Relaxed structures: R32 Ga7Te10(01-12) on F-43m ZnSe(110)

1 cell of Ga7Te10(01-12) on 6 of ZnSe(110), with [01-1-1] along [1-1-1]; the film is strained by −3.9% and −4.4% in the plane and +2.6% along its normal. The learned potential PET-MAD placed the film on the substrate, for up to three pairs of terminations. DFT then relaxed up to 6 Å on each side of the interface, with the rest of the substrate held and the rest of the film rigid, and the same atoms of each slab alone.

The strained slab of R32 Ga7Te10(01-12) alone (56 Ga and 80 Te atoms), relaxed in r2SCAN+rVV10:
136
Lattice="7.9828 5.6447 0 -7.9828 11.2894 0 0 0 44.8" pbc="T T F"
Te -7.069 10.624 7.396
Ga 1.348 1.763 8.19
Te 4.795 4.633 8.401
Te 3.345 8.607 8.503
Te -1.028 8.535 8.797
Ga 1.125 9.832 8.78
Te 1.152 12.363 8.923
Ga 7.109 5.469 9.224
Te -0.974 2.598 9.34
Ga 3.515 6.245 9.88
Te -4.66 9.376 10.155
Ga -2.27 10.21 10.203
Te -5.118 13.299 10.458
Te -2.668 5.745 10.802
Te 1.166 5.824 10.997
Ga 3.729 9.447 11.062
Ga 0.672 3.218 11.318
Ga 0.768 11.885 11.426
Te -0.352 15.914 11.63
Ga -5.932 11.144 11.685
Te -1.815 12.227 11.722
Te 4.811 7.275 12.04
Ga -3.863 7.64 12.015
Te 1.422 9.481 12.334
Te 4.28 3.807 13.247
Ga 2.741 5.964 13.152
Te 1.865 13.274 13.359
Te -1.954 8.471 13.633
Te 0.02 2.92 13.809
Ga -2.479 11.018 14.073
Te -5.106 11.158 14.218
Ga 2.344 10.892 14.444
Ga 2.416 2.423 14.499
Te -3.227 4.789 15.104
Te 1.338 6.794 15.112
Ga 5.083 4.292 15.719
Ga -2.877 7.219 15.768
Te -0.64 14.303 15.994
Ga -1.372 11.774 16.138
Te 5.431 6.713 16.409
Te 0.852 10.434 16.578
Te -4.943 8.436 16.895
Te 3.147 3.031 16.986
Ga 1.639 5.175 17.1
Te -0.565 3.836 17.623
Te -1.22 7.652 17.817
Te -6.701 11.404 18.194
Ga 2.241 11.966 18.234
Te -2.756 11.602 18.44
Ga -0.304 15.085 18.51
Ga 4.79 6.249 18.848
Ga -3.228 9.06 18.823
Ga -1.883 5.504 19.155
Te 2.235 6.665 19.224
Ga 0.221 2.08 19.432
Te 3.723 10.298 19.475
Te 5.439 3.884 19.859
Te 0.842 13.293 20.043
Ga -1.161 11.674 20.57
Te 0.351 9.527 20.685
Te 5.944 7.663 20.775
Te 2.121 2.885 21.087
Te -3.889 8.623 21.263
Ga 1.595 5.432 21.527
Te -1.031 5.572 21.672
Ga 6.419 5.306 21.898
Ga -1.493 8.126 21.953
Te -7.135 10.492 22.558
Te -2.571 12.497 22.566
Ga 1.197 1.633 23.221
Ga 1.174 9.995 23.172
Te 3.434 8.717 23.448
Ga 2.703 6.188 23.591
Te 1.522 12.416 23.862
Te 4.927 4.848 24.032
Te -0.869 2.85 24.349
Te -0.761 8.734 24.44
Ga -2.27 10.878 24.553
Te -4.474 9.539 25.077
Te 2.854 2.066 25.271
Te -2.626 5.818 25.648
Ga 6.315 6.38 25.688
Te 1.318 6.016 25.893
Ga 3.77 9.499 25.964
Ga 0.846 3.474 26.277
Ga 0.881 11.953 26.302
Ga -5.791 11.207 26.609
Te -1.674 12.368 26.677
Ga -3.688 7.783 26.886
Te -0.186 16.002 26.929
Te 1.531 9.588 27.313
Te 4.916 7.707 27.497
Ga 2.913 6.088 28.023
Te 4.425 3.941 28.139
Te 2.036 13.366 28.228
Te -1.788 8.588 28.541
Te 0.186 3.037 28.717
Ga -2.313 11.135 28.981
Te -4.94 11.275 29.126
Ga 2.581 2.54 29.407
Ga 2.51 11.009 29.351
Te -3.061 4.906 30.011
Te 1.504 6.911 30.02
Ga 5.248 4.409 30.626
Ga -2.712 7.336 30.675
Te -0.475 14.42 30.901
Ga -1.206 11.891 31.045
Te 5.596 6.83 31.316
Te 1.018 10.552 31.485
Te -4.778 8.553 31.803
Te 3.322 3.1 31.872
Ga 1.832 5.263 31.97
Te -0.284 3.862 32.675
Te -1.057 7.725 32.735
Ga 2.397 12.085 33.173
Te -6.499 11.495 33.264
Te -2.495 11.732 33.385
Ga -0.22 15.246 33.421
Ga -3.05 9.222 33.691
Ga 5.1 6.41 33.838
Ga -1.766 5.53 34.029
Te 2.464 6.885 33.989
Te 3.845 10.358 34.389
Te 5.438 3.92 34.536
Ga 0.429 2.093 34.664
Te 1.01 13.49 34.981
Ga 1.496 5.154 35.64
Ga -0.874 11.737 35.582
Te 6.127 7.689 35.825
Te 0.736 9.74 36.013
Te -3.687 8.791 36.154
Te 2.357 2.899 36.257
Ga -1.222 8.251 36.359
Te -0.872 5.68 36.599
Ga -1.136 14.827 37.002
Te -2.339 12.424 37.533
